Relaxed structures from a DFT study of these cases:
- N on O's site with added F near the interface of amorphous SiO2 on amorphous InGaZnO4 (model 2)
- N on O's site near the interface of amorphous SiO2 on amorphous InGaZnO4 (model 2)

They can include metastable forms and reference structures, such as a clean host or a free molecule. Learned potentials proposed many of the starting structures, and made any amorphous part.

A periodic cell (Ga20In20NO149Si35Zn20, charge +1), relaxed in r2SCAN:
245
Lattice="11 0 0 0 11 0 0 0 26.7144" pbc="T T T"
In 10.996 9.056 0.024
In 8.393 5.779 0.059
O 3.57 9.098 0.134
Zn 9.011 1.19 0.223
O 6.973 1.459 0.193
O 7.241 3.952 0.524
Zn 10.749 3.539 0.567
O 6.708 6.917 0.694
Zn 5.86 0.15 0.946
O 6.786 9.49 0.895
O 9.741 10.57 0.956
Ga 2.553 10.53 1.071
Zn 2.668 7.583 1.186
O 9.743 7.849 1.258
Zn 2.409 2.552 1.719
O 3.946 6.263 1.654
O 4.198 0.146 1.804
O 9.564 2.457 1.822
O 1.483 9.187 1.797
O 1.056 4.063 1.956
O 1.589 0.865 2.119
O 9.069 5.347 2.057
In 8.505 9.258 2.234
Zn 10.697 6.598 2.319
Zn 10.54 0.739 2.409
In 5.712 6.705 2.536
In 7.853 3.461 2.582
O 1.491 6.847 2.903
O 3.558 3.347 2.98
In 2.821 5.251 3.139
O 7.442 7.702 3.389
O 6.546 2.09 3.463
Ga 4.541 10.413 3.484
O 8.918 10.899 3.479
O 6.731 5.11 3.602
Ga 1.694 8.579 3.61
In 10.994 3.575 3.666
O 3.595 8.859 3.738
Ga 8.453 6.029 3.778
O 6.313 10.262 3.84
Zn 1.87 0.722 4.116
Zn 4.767 2.508 4.179
O 0.229 1.665 4.339
O 10.021 6.824 4.303
Ga 7.362 0.719 4.431
O 9.132 4.09 4.372
O 4.462 6.323 4.364
O 3.752 0.712 4.609
O 0.908 9.961 4.583
O 1.433 4.681 4.954
Zn 10.078 0.089 5.114
Zn 6.924 8.671 5.111
Ga 5.733 5.237 5.322
Ga 3.816 7.758 5.417
O 1.926 7.752 5.487
O 8.65 1.381 5.646
O 4.42 3.86 5.718
In 0.218 6.418 5.952
O 6.76 6.765 6.034
O 8.351 9.648 5.97
O 5.102 9.018 6.1
O 6.172 1.043 6.24
Ga 2.609 3.965 6.241
In 9.046 3.266 6.395
O 7.034 4.238 6.35
Ga 1.12 9.419 6.44
In 4.406 0.022 6.543
O 2.479 2.252 6.948
O 0.051 10.985 6.851
O 9.604 5.299 6.989
O 4.133 6.673 7.001
Zn 6.14 2.754 7.245
Ga 7.805 5.806 7.214
O 2.697 9.972 7.234
Zn 7.89 0.476 7.289
N 10.934 8.186 7.343
Ga 9.229 9.013 7.414
Ga 0.822 1.468 7.533
O 10.754 2.944 7.649
O 1.857 5.097 7.627
Zn 5.504 7.851 7.671
O 7.978 2.332 8.165
O 8.379 7.465 8.283
Ga 3.026 6.32 8.375
O 4.502 0.485 8.646
Zn 0.125 4.583 8.562
O 8.561 10.25 8.62
O 7.091 7.987 8.698
Zn 3.272 2.198 8.778
O 5.239 3.117 8.893
O 7.227 5.279 8.952
O 1.554 1.108 9.213
Ga 0.336 7.776 9.17
In 3.297 9.778 9.213
O 2.188 7.699 9.288
O 10.533 6.144 9.561
O 4.796 8.366 9.605
Ga 5.666 4.659 9.801
O 4.125 5.726 9.764
Ga 8.547 2.525 9.877
Ga 8.722 5.815 9.959
Zn 9.565 10.497 10.2
O 9.909 1.38 10.278
In 5.248 1.365 10.433
O 10.938 9.049 10.536
Ga 0.641 1.895 10.594
In 6.748 8.762 10.619
O 3.569 2.585 10.723
O 9.093 4.121 10.664
O 0.988 3.72 10.818
O 7.22 1.941 11.098
Ga 3.979 7.123 11.095
O 3.241 10.63 11.084
O 8.114 7.004 11.218
O 5.846 10.572 11.39
Ga 2.715 3.92 11.579
O 6.029 4.735 11.613
O 8.434 9.681 11.661
In 1.419 10.013 11.788
Zn 10.534 4.567 11.967
O 5.488 7.801 12.122
O 2.806 8.231 12.121
O 0.822 1.008 12.188
O 3.121 5.666 12.185
In 9.679 8.037 12.345
Zn 7.025 3.343 12.539
O 10.89 6.363 12.485
In 7.38 0.287 12.646
In 4.296 9.707 12.796
In 6.854 6.273 12.855
Zn 1.592 6.946 13.008
O 2.603 3.395 13.353
O 0.347 8.995 13.395
O 6.154 1.965 13.569
O 8.084 4.631 13.596
O 10.387 3.467 13.688
O 2.463 10.412 13.844
O 8.934 0.645 13.876
In 0.987 2.091 13.914
O 8.314 7.443 13.914
In 3.516 5.021 14.23
O 5.653 10.572 14.152
O 5.35 6.107 14.422
Si 1.159 9.82 14.57
Si 9.199 4.053 14.654
Si 5.6 1.073 14.81
O 0.176 0.048 15.029
O 2.19 6.477 14.993
Si 9.525 10.94 15.171
O 4.112 1.518 15.259
O 9.041 9.419 15.341
Si 8.208 8.053 15.412
O 8.392 2.973 15.536
O 4.051 8.17 15.539
O 1.653 2.55 15.742
Si 5.339 7.186 15.67
O 6.612 8.149 15.704
O 9.843 5.066 15.761
O 1.47 8.88 15.829
Si 2.553 7.701 16.023
O 6.576 1.179 16.104
Si 3.168 2.446 16.175
O 3.928 3.987 16.157
O 9.158 0.688 16.545
Si 7.998 1.805 16.572
O 8.789 7.214 16.641
O 5.168 6.22 16.96
Si 9.407 5.815 17.139
Si 4.709 4.746 17.436
O 2.625 7.432 17.6
O 3.177 1.972 17.697
O 5.964 3.873 17.869
O 8.306 4.981 17.968
O 7.98 2.347 18.086
O 10.596 6.16 18.171
O 0.753 0.801 18.39
Si 7.427 3.777 18.572
O 3.674 4.832 18.642
Si 2.017 1.783 18.804
Si 2.617 7.905 19.156
O 9.851 9.793 19.234
O 1.405 3.202 19.268
O 3.023 9.451 19.388
Si 10.863 0.051 19.539
Si 10.89 6.564 19.724
O 1.162 7.55 19.736
O 2.885 1.073 19.974
O 3.674 7.045 20.005
Si 3.828 5.455 20.142
O 7.383 3.824 20.175
O 9.966 1.15 20.345
O 9.721 7.446 20.434
O 0.164 5.176 20.531
Si 2.57 10.574 20.484
Si 9.3 9.005 20.592
O 0.973 10.457 20.571
Si 1.285 4.007 20.669
O 5.295 5.248 20.704
O 2.693 4.737 21.029
O 7.71 9.059 20.955
Si 6.505 4.453 21.385
Si 9.409 0.609 21.779
O 1.01 2.881 21.793
O 9.836 9.997 21.82
O 7.785 0.56 21.862
O 3.196 10.435 21.938
O 7.357 5.497 22.237
Si 7.25 10.037 22.199
O 5.859 3.275 22.273
O 5.66 9.901 22.296
O 10.042 1.538 22.934
Si 4.394 10.615 22.984
Si 0.466 2.282 23.181
O 4.835 1.122 23.346
O 9.633 5.011 23.382
O 8.823 7.429 23.352
Si 8.273 5.904 23.5
Si 5.286 2.637 23.616
O 7.85 9.764 23.691
O 1.382 1.23 24.028
O 3.939 3.38 24.19
O 0.477 3.496 24.234
O 0.956 6.027 24.254
O 3.883 9.934 24.348
Si 8.88 8.699 24.357
Si 10.789 4.921 24.478
O 6.436 2.792 24.764
O 3.237 7.367 24.807
O 10.32 9.208 24.804
O 7.559 5.649 24.898
Si 4.019 8.687 25.35
Si 2.062 6.399 25.374
O 5.602 8.36 25.415
Si 1.2 1.283 25.65
Si 3.451 3.544 25.718
O 8.177 8.22 25.772
O 2.741 4.98 25.915
O 10.243 4.943 26.028
O 10.778 1.846 26.195
O 2.376 2.373 26.257
O 1.528 10.819 26.25
Si 6.351 2.909 26.381
Si 6.751 8.271 26.516
O 1.302 7.189 26.564
O 4.747 3.197 26.68

A periodic cell (Ga20In20NO149Si35Zn20, charge -1), relaxed in r2SCAN:
245
Lattice="11 0 0 0 11 0 0 0 26.7144" pbc="T T T"
O 6.988 1.441 0.116
In 8.405 5.791 0.106
In -0.001 9.023 0.079
O 3.516 9.047 0.148
Zn 9.023 1.137 0.219
O 7.247 3.949 0.522
Zn 10.711 3.502 0.633
O 6.712 6.921 0.742
O 6.808 9.5 0.907
Zn 5.922 0.204 1.037
O 9.743 10.53 0.99
Ga 2.541 10.516 1.111
Zn 2.664 7.557 1.256
O 9.719 7.782 1.28
Zn 2.337 2.547 1.749
O 3.969 6.23 1.675
O 4.228 0.054 1.784
O 9.507 2.377 1.754
O 1.43 9.178 1.818
O 0.996 4.053 2.027
O 1.615 0.844 2.146
O 9.074 5.306 2.089
In 8.493 9.217 2.276
Zn 10.557 0.734 2.446
Zn 10.706 6.545 2.36
In 7.893 3.42 2.582
In 5.716 6.661 2.595
O 3.592 3.346 2.879
O 1.499 6.828 2.891
In 2.847 5.24 3.194
O 6.597 1.959 3.308
O 7.472 7.631 3.457
Ga 4.558 10.252 3.452
O 8.946 10.803 3.549
O 6.752 5.053 3.633
O 3.559 8.731 3.643
Ga 1.644 8.572 3.659
O 6.363 10.18 3.735
Ga 8.486 5.964 3.835
In 0.078 3.652 3.856
Zn 4.813 2.381 3.975
O 0.158 1.656 4.222
Zn 1.901 0.808 4.273
Ga 7.35 0.653 4.426
O 9.127 4.053 4.399
O 4.451 6.248 4.409
O 10.082 6.684 4.397
O 3.851 0.623 4.465
O 0.926 10.013 4.63
O 1.609 4.62 5.029
Zn 10.091 0.143 5.147
Zn 6.861 8.673 5.115
Ga 5.731 5.13 5.323
O 4.58 3.622 5.543
O 1.839 7.744 5.469
Ga 3.719 7.694 5.451
O 8.602 1.364 5.629
O 5.005 9.013 5.946
Ga 2.79 3.607 6.103
O 6.64 6.73 6.115
O 8.211 9.593 6.141
O 6.146 0.969 6.22
In 0.166 6.491 6.208
O 2.368 1.792 6.264
In 9.006 3.258 6.418
O 7.013 4.224 6.43
In 4.269 0.086 6.498
Ga 1.026 9.498 6.502
O 10.957 0.051 6.916
O 3.986 6.668 7.041
O 9.495 5.316 7.159
O 2.666 9.909 7.244
Zn 7.838 0.368 7.269
Zn 6.137 2.671 7.275
Ga 0.889 1.527 7.401
O 10.887 3.059 7.373
Ga 7.686 5.803 7.353
N 10.861 8.3 7.417
Zn 5.559 7.77 7.488
Ga 9.063 8.831 7.569
O 2.883 4.083 7.86
O 8.04 2.26 8.126
O 1.089 6.022 8.217
Ga 2.967 5.916 8.349
O 8.111 7.436 8.392
O 4.396 0.622 8.582
Zn 10.942 4.521 8.649
O 8.357 10.136 8.79
Zn 3.341 2.489 8.861
O 5.418 3.039 9.026
O 1.642 1.463 9.085
O 7.165 5.232 9.099
O 5.387 8.752 9.057
Ga 0.616 7.838 9.163
In 3.499 9.711 9.155
O 2.553 7.762 9.556
Ga 8.58 2.704 9.806
O 4.129 5.726 9.825
Ga 8.695 6.188 9.813
Ga 5.624 4.628 9.937
Zn 9.843 10.58 9.982
O 0.491 9.584 10.079
O 9.94 1.517 10.188
O 9.476 4.385 10.151
O 10.323 7.054 10.244
In 7.06 8.957 10.233
In 5.245 1.311 10.433
Ga 0.673 2.006 10.523
O 3.679 2.644 10.849
O 1.033 3.811 10.873
O 7.344 2.162 11.104
Ga 3.658 7.096 11.106
O 3.498 10.61 11.052
O 7.87 7.137 11.185
O 6.107 10.609 11.316
O 8.744 9.747 11.513
Ga 2.738 3.927 11.658
O 5.875 4.738 11.775
In 1.572 10.129 11.751
Zn 10.575 4.707 11.895
O 5.272 7.843 11.862
O 0.906 1.114 12.104
O 2.951 5.704 12.238
In 9.663 7.958 12.224
O 2.7 8.288 12.291
In 7.675 0.412 12.393
Zn 6.908 3.387 12.675
In 4.422 9.643 12.724
In 6.675 6.427 12.759
O 10.761 6.31 12.876
Zn 1.448 7.068 13.163
O 0.299 9.064 13.326
O 2.627 3.425 13.439
O 6.196 1.811 13.477
O 8.068 4.739 13.537
O 10.339 3.471 13.61
O 8.158 7.593 13.831
O 2.434 10.518 13.805
O 8.974 0.731 13.865
In 0.965 2.123 13.88
In 3.473 5.11 14.245
O 5.567 10.457 14.217
O 5.288 6.234 14.426
Si 1.138 9.871 14.492
Si 9.171 4.102 14.57
Si 5.614 0.979 14.749
O 0.167 0.082 15.015
O 2.172 6.521 15.083
O 4.17 1.562 15.227
Si 9.527 10.992 15.153
O 8.293 3.039 15.437
Si 8.173 8.115 15.357
O 8.974 9.503 15.357
O 4.035 8.248 15.64
O 1.641 2.485 15.735
Si 5.309 7.25 15.721
O 9.854 5.013 15.754
O 6.612 8.158 15.824
O 1.45 8.941 15.774
O 6.598 1.145 16.048
Si 3.172 2.435 16.123
Si 2.525 7.781 16.055
O 3.879 4.01 16.154
O 9.19 0.798 16.507
Si 7.98 1.862 16.491
O 8.876 7.239 16.506
O 5.107 6.236 16.974
Si 9.399 5.836 17.075
Si 4.651 4.759 17.427
O 2.546 7.509 17.637
O 3.182 1.97 17.662
O 5.911 3.896 17.868
O 8.233 5.074 17.906
O 7.965 2.427 18.006
O 10.557 6.162 18.163
O 0.762 0.787 18.401
Si 7.396 3.84 18.517
O 3.634 4.843 18.655
Si 2.033 1.78 18.774
Si 2.572 7.92 19.199
O 1.406 3.19 19.257
O 9.884 9.775 19.254
O 2.991 9.458 19.454
Si 10.867 0.059 19.556
Si 10.855 6.545 19.715
O 1.124 7.538 19.783
O 2.908 1.087 19.955
O 3.64 7.049 20.025
O 7.369 3.879 20.128
Si 3.8 5.457 20.154
O 9.931 1.141 20.341
O 9.686 7.426 20.435
O 0.134 5.147 20.509
Si 2.571 10.614 20.521
Si 9.299 8.993 20.601
O 0.973 10.525 20.63
Si 1.266 3.988 20.66
O 5.263 5.255 20.73
O 2.662 4.735 21.036
O 7.707 9.059 20.96
Si 6.494 4.45 21.372
Si 9.401 0.598 21.786
O 0.994 2.857 21.781
O 9.833 9.986 21.828
O 7.778 0.547 21.881
O 3.213 10.491 21.968
O 5.857 3.241 22.231
Si 7.252 10.021 22.222
O 7.345 5.463 22.264
O 5.662 9.878 22.32
O 10.041 1.525 22.935
Si 4.41 10.611 23.025
Si 0.469 2.265 23.185
O 4.888 1.105 23.39
O 9.628 5 23.406
O 8.803 7.415 23.36
Si 8.264 5.884 23.529
Si 5.31 2.639 23.611
O 7.864 9.751 23.705
O 1.386 1.212 24.023
O 3.952 3.369 24.172
O 0.481 3.488 24.221
O 0.947 6.01 24.282
Si 8.877 8.671 24.387
O 3.884 9.91 24.367
Si 10.784 4.899 24.509
O 6.474 2.843 24.73
O 3.227 7.349 24.801
O 10.32 9.158 24.84
O 7.565 5.645 24.933
Si 2.064 6.38 25.397
Si 4 8.662 25.381
O 5.586 8.34 25.455
Si 1.212 1.264 25.656
Si 3.466 3.522 25.712
O 8.156 8.199 25.786
O 2.761 4.961 25.908
O 10.236 4.904 26.052
O 10.789 1.829 26.18
O 2.384 2.364 26.237
O 1.544 10.805 26.257
Si 6.381 2.909 26.358
O 4.773 3.173 26.645
O 1.309 7.156 26.592
Si 6.74 8.27 26.555

A periodic cell (Ga20In20NO149Si35Zn20, charge +1), relaxed in r2SCAN:
245
Lattice="11 0 0 0 11 0 0 0 26.7144" pbc="T T T"
In 8.37 5.749 0.025
In 10.983 9.04 0.008
O 3.55 9.048 0.137
Zn 9 1.165 0.208
O 6.96 1.435 0.189
O 7.215 3.933 0.519
Zn 10.733 3.505 0.56
O 6.704 6.891 0.709
Zn 5.853 0.118 0.941
O 6.784 9.463 0.875
O 9.723 10.55 0.959
Ga 2.543 10.499 1.052
Zn 2.658 7.537 1.181
O 9.724 7.818 1.225
Zn 2.411 2.546 1.684
O 3.94 6.209 1.653
O 4.187 0.113 1.784
O 9.55 2.416 1.807
O 1.446 9.164 1.771
O 1.044 4.054 1.947
O 9.052 5.309 2.014
O 1.589 0.855 2.073
Zn 10.715 6.552 2.231
In 8.502 9.232 2.219
Zn 10.54 0.708 2.404
In 5.688 6.691 2.543
In 7.858 3.442 2.558
O 1.488 6.811 2.887
O 3.509 3.301 3.024
In 2.837 5.231 3.168
O 7.42 7.689 3.4
O 6.562 2.095 3.469
Ga 4.541 10.357 3.462
O 8.956 10.804 3.542
O 6.738 5.101 3.619
Ga 1.686 8.566 3.579
O 3.594 8.795 3.642
In 0.024 3.568 3.675
Ga 8.446 6.011 3.714
O 6.341 10.271 3.733
Zn 1.907 0.739 4.058
Zn 4.773 2.477 4.189
O 10.007 6.809 4.194
O 0.24 1.647 4.282
Ga 7.363 0.703 4.417
O 9.153 4.078 4.355
O 4.471 6.296 4.381
O 3.772 0.671 4.568
O 0.968 9.991 4.556
O 1.461 4.672 5.025
Zn 6.896 8.727 5.037
Zn 10.144 0.131 5.129
Ga 5.753 5.211 5.342
O 1.901 7.743 5.433
Ga 3.781 7.743 5.402
O 8.642 1.304 5.646
O 4.456 3.843 5.729
In 0.197 6.375 5.812
O 5.067 9.038 5.941
O 6.734 6.735 6.14
O 6.148 1.023 6.214
O 8.161 9.59 6.203
In 9.035 3.213 6.342
Ga 2.649 3.899 6.304
O 7.074 4.226 6.375
Ga 1.136 9.445 6.404
In 4.344 0.048 6.541
O 2.598 2.12 6.844
O 0.097 10.992 6.861
O 9.659 5.273 7.032
O 4.073 6.727 7.018
N 10.78 8.221 7.03
Zn 7.844 0.353 7.296
Zn 6.158 2.719 7.253
Ga 7.817 5.751 7.33
O 2.717 9.868 7.302
O 10.835 2.921 7.385
Zn 5.696 7.809 7.447
Ga 0.917 1.469 7.492
Ga 9.04 8.775 7.574
O 2.013 4.834 7.878
O 0.529 7.253 7.925
O 8.013 2.244 8.123
Ga 3.098 6.231 8.434
O 8.265 7.309 8.415
Zn 0.038 4.512 8.452
O 4.529 0.537 8.636
Zn 3.34 2.262 8.814
O 8.386 10.055 8.831
O 5.234 3.14 8.881
O 7.284 5.109 9.077
O 5.437 8.654 9.084
O 1.609 1.377 9.206
In 3.606 9.687 9.208
O 2.568 7.641 9.641
Ga 0.696 7.919 9.639
Ga 8.618 2.742 9.773
O 4.262 5.8 9.819
Ga 5.689 4.63 9.895
Ga 8.757 6.135 9.876
O 9.62 4.392 10.068
O 0.491 9.661 10.125
Zn 9.76 10.603 10.102
O 9.928 1.525 10.228
In 7.051 8.923 10.345
In 5.371 1.379 10.424
O 10.379 7.012 10.462
Ga 0.65 2.017 10.608
O 3.707 2.562 10.818
O 1.1 3.79 10.951
O 7.342 2.187 11.062
O 3.495 10.514 11.092
O 7.89 7.084 11.214
Ga 3.771 7.013 11.251
O 6.112 10.625 11.307
O 8.723 9.708 11.601
Ga 2.815 3.825 11.712
O 5.915 4.719 11.733
In 1.59 10.172 11.832
Zn 10.68 4.734 11.931
O 5.337 7.861 11.934
O 0.899 1.116 12.181
O 3.048 5.609 12.277
O 2.706 8.213 12.305
In 9.641 7.928 12.389
In 7.606 0.369 12.509
Zn 6.951 3.385 12.669
In 6.704 6.373 12.811
In 4.404 9.618 12.815
O 10.785 6.286 13.003
Zn 1.474 7.046 13.259
O 0.327 9.064 13.34
O 6.191 1.849 13.491
O 2.682 3.347 13.485
O 8.095 4.739 13.517
O 10.363 3.493 13.627
O 9.03 0.744 13.845
O 8.144 7.562 13.897
O 2.482 10.448 13.856
In 0.95 2.143 13.952
O 5.677 10.486 14.176
In 3.491 5.045 14.317
O 5.3 6.208 14.441
Si 1.157 9.84 14.542
Si 9.19 4.126 14.582
Si 5.637 0.999 14.774
O 0.194 0.064 15.036
O 2.194 6.475 15.124
Si 9.547 0.001 15.154
O 4.171 1.496 15.256
O 8.954 9.521 15.325
O 8.313 3.047 15.424
Si 8.162 8.128 15.415
O 4.035 8.226 15.627
Si 5.31 7.228 15.741
O 1.661 2.475 15.788
O 9.84 5.057 15.757
O 1.44 8.883 15.8
O 6.599 8.158 15.857
O 6.628 1.168 16.055
Si 2.54 7.744 16.096
Si 3.193 2.388 16.171
O 3.919 3.953 16.181
O 9.215 0.813 16.499
Si 8.012 1.885 16.5
O 8.894 7.284 16.558
O 5.1 6.208 16.98
Si 9.402 5.858 17.102
Si 4.662 4.732 17.462
O 3.202 1.917 17.7
O 2.582 7.494 17.67
O 5.925 3.881 17.907
O 8.222 5.098 17.906
O 8.011 2.45 18.007
O 10.575 6.152 18.171
O 0.758 0.763 18.402
Si 7.42 3.848 18.536
O 3.614 4.829 18.657
Si 2.024 1.753 18.796
O 1.4 3.174 19.245
Si 2.583 7.904 19.239
O 9.861 9.758 19.238
Si 10.849 0.035 19.549
O 2.999 9.441 19.486
Si 10.857 6.536 19.73
O 1.127 7.525 19.799
O 2.877 1.071 19.996
O 7.41 3.869 20.143
O 3.642 7.021 20.061
Si 3.787 5.426 20.165
O 9.915 1.122 20.329
O 9.677 7.411 20.432
O 0.127 5.133 20.515
Si 2.54 10.591 20.544
Si 9.275 8.976 20.585
O 0.943 10.486 20.624
Si 1.254 3.968 20.651
O 5.258 5.193 20.703
O 7.679 9.037 20.932
O 2.652 4.701 21.045
Si 6.508 4.444 21.363
Si 9.37 0.582 21.768
O 0.967 2.832 21.764
O 9.796 9.969 21.819
O 7.747 0.532 21.859
O 3.152 10.467 22.006
O 7.333 5.511 22.216
Si 7.214 10.005 22.182
O 5.909 3.245 22.259
O 5.622 9.872 22.275
O 10.007 1.507 22.926
Si 4.39 10.607 23.005
Si 0.435 2.246 23.159
O 8.832 7.406 23.345
O 4.869 1.103 23.356
O 9.603 4.977 23.368
Si 8.255 5.889 23.481
Si 5.312 2.623 23.602
O 7.803 9.721 23.677
O 1.357 1.199 24.006
O 3.957 3.366 24.162
O 0.458 3.468 24.205
O 0.925 6.002 24.242
Si 8.856 8.678 24.346
O 3.906 9.93 24.382
Si 10.765 4.886 24.459
O 6.448 2.784 24.762
O 3.197 7.359 24.784
O 10.284 9.216 24.799
O 7.529 5.63 24.873
Si 2.038 6.373 25.355
O 5.578 8.291 25.42
Si 4.003 8.654 25.351
Si 1.188 1.255 25.629
Si 3.446 3.521 25.684
O 8.156 8.178 25.755
O 2.736 4.958 25.881
O 10.221 4.902 26.012
O 10.769 1.817 26.182
O 2.364 2.354 26.223
O 1.522 10.79 26.226
Si 6.336 2.883 26.376
Si 6.737 8.234 26.511
O 1.282 7.147 26.56
O 4.729 3.167 26.663

A periodic cell (Ga20In20NO149Si35Zn20, charge +1), relaxed in r2SCAN:
245
Lattice="11 0 0 0 11 0 0 0 26.7144" pbc="T T T"
O 6.987 1.435 0.141
In 8.375 5.738 0.054
In 0.004 9.046 0.09
Zn 9.022 1.173 0.217
O 3.536 9.051 0.169
O 7.245 3.927 0.532
Zn 10.734 3.524 0.616
O 6.716 6.888 0.745
Zn 5.891 0.142 0.923
O 6.814 9.468 0.911
O 9.737 10.577 1.047
Ga 2.564 10.528 1.114
Zn 2.665 7.571 1.244
O 9.756 7.866 1.35
Zn 2.365 2.557 1.701
O 3.952 6.232 1.673
O 4.249 0.068 1.789
O 9.54 2.407 1.779
O 1.448 9.199 1.826
O 1.023 4.065 2.025
O 9.083 5.334 2.07
O 1.647 0.858 2.187
Zn 10.709 6.556 2.347
In 8.471 9.232 2.306
Zn 10.582 0.759 2.448
In 7.898 3.427 2.578
In 5.717 6.646 2.579
O 3.561 3.326 2.929
O 1.503 6.85 2.894
In 2.829 5.237 3.176
O 6.625 2.003 3.4
Ga 4.599 10.261 3.447
O 7.467 7.631 3.462
O 6.758 5.057 3.624
Ga 1.649 8.596 3.643
O 8.998 10.835 3.578
O 3.568 8.755 3.662
O 6.41 10.185 3.745
In 0.073 3.64 3.823
Ga 8.491 5.972 3.817
Zn 4.819 2.39 3.997
O 0.151 1.639 4.225
Zn 1.935 0.849 4.303
O 9.137 4.045 4.396
O 4.447 6.24 4.396
O 10.084 6.689 4.394
O 3.889 0.614 4.493
Ga 7.346 0.669 4.478
O 0.91 10.027 4.634
O 1.577 4.648 5.033
Zn 6.886 8.648 5.124
Zn 10.106 0.082 5.16
Ga 5.736 5.13 5.31
Ga 3.738 7.697 5.427
O 1.839 7.779 5.473
O 4.579 3.626 5.587
O 8.665 1.306 5.691
O 5.036 9.006 5.944
Ga 2.77 3.636 6.1
O 6.636 6.721 6.114
O 8.273 9.569 6.115
O 6.206 0.957 6.218
O 2.326 1.821 6.213
In 0.177 6.447 6.178
In 9.024 3.265 6.416
O 7.036 4.216 6.394
In 4.333 0.042 6.508
Ga 1.093 9.445 6.477
O 10.976 0.01 6.889
O 3.977 6.672 7.017
O 9.51 5.312 7.14
Zn 6.13 2.695 7.247
O 2.687 9.931 7.249
Zn 7.849 0.368 7.333
Ga 7.701 5.793 7.338
Ga 0.895 1.519 7.395
O 10.87 3.033 7.408
N 10.88 8.31 7.437
Zn 5.56 7.745 7.496
Ga 9.058 8.809 7.588
O 2.826 4.104 7.871
O 7.992 2.279 8.126
O 1.075 6.03 8.159
Ga 2.959 5.965 8.349
O 8.113 7.411 8.379
O 4.426 0.636 8.57
Zn 10.985 4.501 8.693
O 8.354 10.116 8.789
Zn 3.365 2.514 8.852
O 5.365 3.073 8.976
O 5.389 8.769 9.034
O 1.684 1.469 9.058
O 7.172 5.208 9.073
Ga 0.623 7.878 9.2
In 3.505 9.722 9.17
O 2.545 7.755 9.528
Ga 8.572 2.7 9.815
O 4.139 5.752 9.802
Ga 8.694 6.172 9.815
Ga 5.627 4.651 9.929
Zn 9.801 10.578 10.041
O 9.957 1.518 10.111
O 0.483 9.613 10.078
O 9.47 4.379 10.152
O 10.315 7.069 10.226
In 7.015 8.926 10.286
In 5.244 1.307 10.453
Ga 0.682 2.002 10.494
O 3.692 2.67 10.822
O 1.032 3.824 10.796
O 3.493 10.629 11.049
O 7.32 2.137 11.085
Ga 3.675 7.091 11.116
O 7.868 7.114 11.181
O 6.082 10.598 11.315
O 8.707 9.736 11.526
Ga 2.72 3.942 11.64
O 5.884 4.734 11.751
O 5.294 7.858 11.84
In 1.566 10.141 11.757
Zn 10.562 4.661 11.907
O 0.903 1.13 12.079
O 2.965 5.703 12.23
In 9.649 7.957 12.243
O 2.708 8.292 12.261
In 7.598 0.377 12.466
Zn 6.916 3.385 12.666
In 4.401 9.639 12.748
O 10.794 6.31 12.801
In 6.678 6.41 12.773
Zn 1.465 7.076 13.178
O 0.308 9.047 13.313
O 2.597 3.417 13.401
O 6.155 1.838 13.467
O 8.079 4.737 13.502
O 10.342 3.483 13.598
O 8.995 0.752 13.826
O 8.171 7.57 13.826
O 2.432 10.506 13.79
In 0.947 2.11 13.882
O 5.613 10.48 14.177
In 3.453 5.079 14.261
O 5.269 6.22 14.4
Si 1.134 9.863 14.49
Si 9.168 4.11 14.564
Si 5.6 0.997 14.753
O 0.163 0.082 14.985
Si 9.519 0.004 15.128
O 2.163 6.523 15.064
O 4.142 1.531 15.229
Si 8.171 8.116 15.35
O 8.947 9.519 15.298
O 8.29 3.039 15.41
O 4.029 8.242 15.604
O 1.634 2.495 15.721
O 9.837 5.039 15.734
Si 5.298 7.235 15.702
O 6.604 8.14 15.789
O 1.445 8.936 15.766
O 6.593 1.166 16.035
Si 3.156 2.415 16.139
Si 2.524 7.778 16.053
O 3.871 3.986 16.15
O 9.184 0.804 16.48
Si 7.98 1.876 16.484
O 8.893 7.27 16.503
O 5.088 6.221 16.947
Si 9.388 5.851 17.073
Si 4.641 4.747 17.427
O 2.555 7.512 17.629
O 3.155 1.945 17.669
O 5.902 3.885 17.861
O 8.201 5.093 17.871
O 7.978 2.445 17.991
O 10.54 6.152 18.168
O 0.741 0.777 18.421
Si 7.391 3.85 18.506
O 3.622 4.84 18.649
Si 2.014 1.765 18.796
Si 2.566 7.918 19.198
O 1.396 3.182 19.265
O 9.863 9.771 19.279
O 2.981 9.455 19.46
Si 10.851 0.049 19.581
Si 10.846 6.542 19.72
O 1.113 7.536 19.766
O 2.892 1.078 19.976
O 3.631 7.043 20.021
O 7.374 3.887 20.116
Si 3.792 5.453 20.15
O 9.92 1.13 20.374
O 0.131 5.147 20.516
O 9.68 7.417 20.451
Si 2.556 10.601 20.536
Si 9.288 8.982 20.625
O 0.959 10.51 20.649
Si 1.262 3.988 20.664
O 5.26 5.249 20.716
O 2.661 4.727 21.038
O 7.697 9.044 20.993
Si 6.5 4.464 21.356
Si 9.397 0.584 21.818
O 0.989 2.862 21.794
O 7.775 0.535 21.933
O 9.822 9.97 21.861
O 3.192 10.472 21.989
O 5.879 3.265 22.245
O 7.36 5.493 22.228
Si 7.241 10.008 22.247
O 5.65 9.876 22.344
O 10.047 1.511 22.967
Si 4.398 10.617 23.029
Si 0.47 2.263 23.19
O 4.862 1.121 23.377
O 9.623 4.971 23.404
O 8.856 7.397 23.389
Si 8.27 5.877 23.504
Si 5.307 2.646 23.602
O 7.834 9.713 23.741
O 1.395 1.215 24.04
O 3.956 3.385 24.182
O 0.49 3.481 24.243
O 0.936 6.018 24.291
Si 8.879 8.662 24.401
O 3.897 9.936 24.401
Si 10.784 4.894 24.498
O 6.461 2.819 24.744
O 3.217 7.364 24.821
O 7.537 5.623 24.895
O 10.299 9.209 24.879
Si 2.052 6.388 25.402
Si 4.009 8.669 25.384
O 5.591 8.328 25.467
Si 1.214 1.273 25.662
Si 3.466 3.539 25.712
O 8.181 8.146 25.808
O 2.75 4.971 25.924
O 10.232 4.91 26.05
O 10.793 1.832 26.21
O 2.385 2.373 26.262
O 1.539 10.819 26.29
Si 6.365 2.897 26.36
O 1.299 7.167 26.605
Si 6.753 8.235 26.553
O 4.764 3.18 26.665
